Relaxed structures: P63/m Nb3Te4(10-10) on Cmcm ZrSi(010)

1 cell of Nb3Te4(10-10) on 3 of ZrSi(010), with [0001] along [100]; the film is strained by +4.7% and +3.1% in the plane and −3.5% along its normal. The learned potential PET-MAD placed the film on the substrate, for up to three pairs of terminations. DFT then relaxed up to 6 Å on each side of the interface, with the rest of the substrate held and the rest of the film rigid, and the same atoms of each slab alone.

The interface (12 Nb, 18 Si, 16 Te and 18 Zr atoms), relaxed in r2SCAN+rVV10:
64
Lattice="0 3.7628 0 -11.2517 0 0 0 0 44.8" pbc="T T F"
Si -10.316 3.761 6.626
Si -6.565 3.761 6.626
Si -2.815 3.761 6.626
Zr -8.441 1.88 7.138
Zr -4.69 1.88 7.138
Zr -0.94 1.88 7.138
Zr -10.314 3.762 9.324
Zr -6.564 3.762 9.324
Zr -2.813 3.762 9.324
Si -8.44 1.882 9.925
Si -4.689 1.882 9.925
Si -0.938 1.882 9.925
Si -10.314 1.881 11.486
Si -6.564 1.881 11.486
Si -2.813 1.881 11.486
Zr -8.439 0 12.158
Zr -4.688 0 12.158
Zr -0.938 0 12.158
Zr -10.314 1.881 14.236
Zr -6.564 1.881 14.236
Zr -2.813 1.881 14.236
Si -8.439 0 14.908
Si -4.688 0 14.908
Si -0.938 0 14.908
Si -10.312 0.001 16.476
Si -6.577 0.001 16.505
Si -2.816 0 16.474
Zr -4.685 1.882 17.057
Zr -0.951 1.882 17.083
Zr -8.458 1.882 17.172
Zr -10.382 0.002 19.22
Zr -2.78 0.002 19.232
Zr -6.513 0.002 19.307
Si -4.66 1.884 19.769
Si -0.946 1.883 19.826
Si -8.477 1.884 19.993
Nb -8.523 0.002 21.957
Te -5.817 0.002 22.285
Te -10.023 1.884 23.331
Nb -7.223 1.887 23.864
Te -4.516 1.859 25.248
Te -1.036 0.001 25.788
Te -7.928 0.01 25.898
Nb -10.24 1.886 26.267
Nb -3.936 3.734 27.233
Nb -6.25 1.913 27.407
Nb -11.2 0.01 28.351
Te -9.15 1.911 28.836
Te -2.253 1.875 28.751
Te -5.675 0.044 29.391
Nb -2.96 0.005 30.847
Te -0.205 3.753 31.267
Te -4.358 1.891 32.361
Nb -1.603 1.879 32.782
Te -10.176 1.878 34.271
Te -6.82 3.762 34.569
Te -2.444 3.762 34.879
Nb -4.792 1.882 35.226
Nb -9.539 3.76 36.245
Nb -0.757 1.88 36.301
Nb -5.958 0.005 37.146
Te -8.044 1.878 37.945
Te -4.006 1.884 37.912
Te -0.214 3.761 38.248

The strained slab of P63/m Nb3Te4(10-10) alone (12 Nb and 16 Te atoms), relaxed in r2SCAN+rVV10:
28
Lattice="0 3.7628 0 -11.2517 0 0 0 0 30.24" pbc="T T F"
Nb -8.42 0.009 6.993
Te -5.756 0.003 7.019
Te -10.016 1.89 8.228
Nb -7.174 1.888 8.639
Te -4.528 1.859 10.172
Te -1.056 0.003 10.714
Te -7.936 0.013 10.789
Nb -10.272 1.888 11.211
Nb -3.961 3.735 12.158
Nb -6.275 1.915 12.332
Nb -11.224 0.011 13.276
Te -2.278 1.876 13.676
Te -9.175 1.912 13.762
Te -5.7 0.045 14.317
Nb -2.985 0.007 15.772
Te -0.229 3.755 16.192
Te -4.383 1.892 17.286
Nb -1.628 1.88 17.708
Te -10.201 1.879 19.196
Te -6.845 0.001 19.494
Te -2.469 0 19.804
Nb -4.817 1.883 20.151
Nb -0.782 1.881 21.226
Nb -9.563 3.761 21.171
Nb -5.983 0.006 22.071
Te -4.031 1.886 22.837
Te -8.069 1.88 22.87
Te -0.239 0 23.174

The interface (12 Nb, 18 Si, 16 Te and 18 Zr atoms), relaxed in r2SCAN+rVV10:
64
Lattice="0 3.7628 0 -11.2517 0 0 0 0 44.8" pbc="T T F"
Si -10.316 3.761 6.731
Si -6.565 3.761 6.731
Si -2.815 3.761 6.731
Zr -8.441 1.88 7.244
Zr -4.69 1.88 7.244
Zr -0.94 1.88 7.244
Zr -10.314 3.762 9.429
Zr -6.564 3.762 9.429
Zr -2.813 3.762 9.429
Si -8.44 1.882 10.03
Si -4.689 1.882 10.03
Si -0.938 1.882 10.03
Si -10.314 1.881 11.591
Si -6.564 1.881 11.591
Si -2.813 1.881 11.591
Zr -8.439 0 12.264
Zr -4.688 0 12.264
Zr -0.938 0 12.264
Zr -10.314 1.881 14.341
Zr -6.564 1.881 14.341
Zr -2.813 1.881 14.341
Si -8.439 0 15.013
Si -4.688 0 15.013
Si -0.938 0 15.013
Si -10.32 0 16.615
Si -6.572 0 16.584
Si -2.812 0 16.63
Zr -4.733 1.882 17.138
Zr -8.418 1.882 17.173
Zr -0.929 1.882 17.267
Zr -6.593 0.001 19.34
Zr -10.373 0.001 19.415
Zr -2.849 0.001 19.542
Si -8.585 1.883 19.821
Si -4.672 1.883 19.779
Si -0.988 1.883 20.031
Te -6.905 1.884 21.892
Te -10.298 0.002 22.372
Te -3.412 0.002 22.466
Nb -1.298 1.884 22.878
Nb -6.237 0.003 23.82
Nb -8.696 1.884 24.014
Nb -2.224 0.002 24.962
Te -4.612 1.885 25.374
Te -0.188 1.883 25.434
Te -8.019 0.003 25.943
Nb -5.367 0.006 27.446
Te -2.612 3.754 27.866
Te -6.765 1.891 28.96
Nb -4.01 1.879 29.382
Te -1.291 1.837 30.835
Te -9.067 3.732 31.394
Te -4.717 0.005 31.475
Nb -7.021 1.865 31.881
Nb -0.718 3.734 32.819
Nb -3.031 1.914 32.993
Nb -7.986 3.756 33.94
Te -10.292 1.871 34.342
Te -5.951 1.88 34.449
Te -2.475 0.024 34.971
Nb -11.051 0.001 36.46
Te -8.171 3.759 36.934
Nb -9.85 1.88 38.091
Te -1.257 1.886 38.072

The strained slab of P63/m Nb3Te4(10-10) alone (12 Nb and 16 Te atoms), relaxed in r2SCAN+rVV10:
28
Lattice="0 3.7628 0 -11.2517 0 0 0 0 30.24" pbc="T T F"
Te -6.826 1.888 7.049
Te -10.227 0.009 7.383
Te -3.011 0.009 7.42
Nb -1.057 1.891 8.175
Nb -6.216 0.006 8.988
Nb -8.712 1.892 9.098
Nb -2.18 0.007 10.112
Te -4.563 1.889 10.439
Te -0.147 1.888 10.745
Te -8.043 0.01 11.044
Nb -5.385 0.009 12.532
Te -2.63 3.757 12.952
Te -6.783 1.894 14.046
Nb -4.029 1.882 14.468
Te -1.309 1.84 15.921
Te -9.085 3.735 16.479
Te -4.735 0.008 16.561
Nb -7.039 1.868 16.966
Nb -0.736 3.737 17.904
Nb -3.049 1.917 18.079
Nb -8.005 3.759 19.026
Te -10.31 1.874 19.428
Te -5.969 1.883 19.534
Te -2.493 0.027 20.056
Nb -11.069 0.004 21.546
Te -8.189 3.762 22.02
Nb -9.868 1.883 23.177
Te -1.275 1.889 23.157
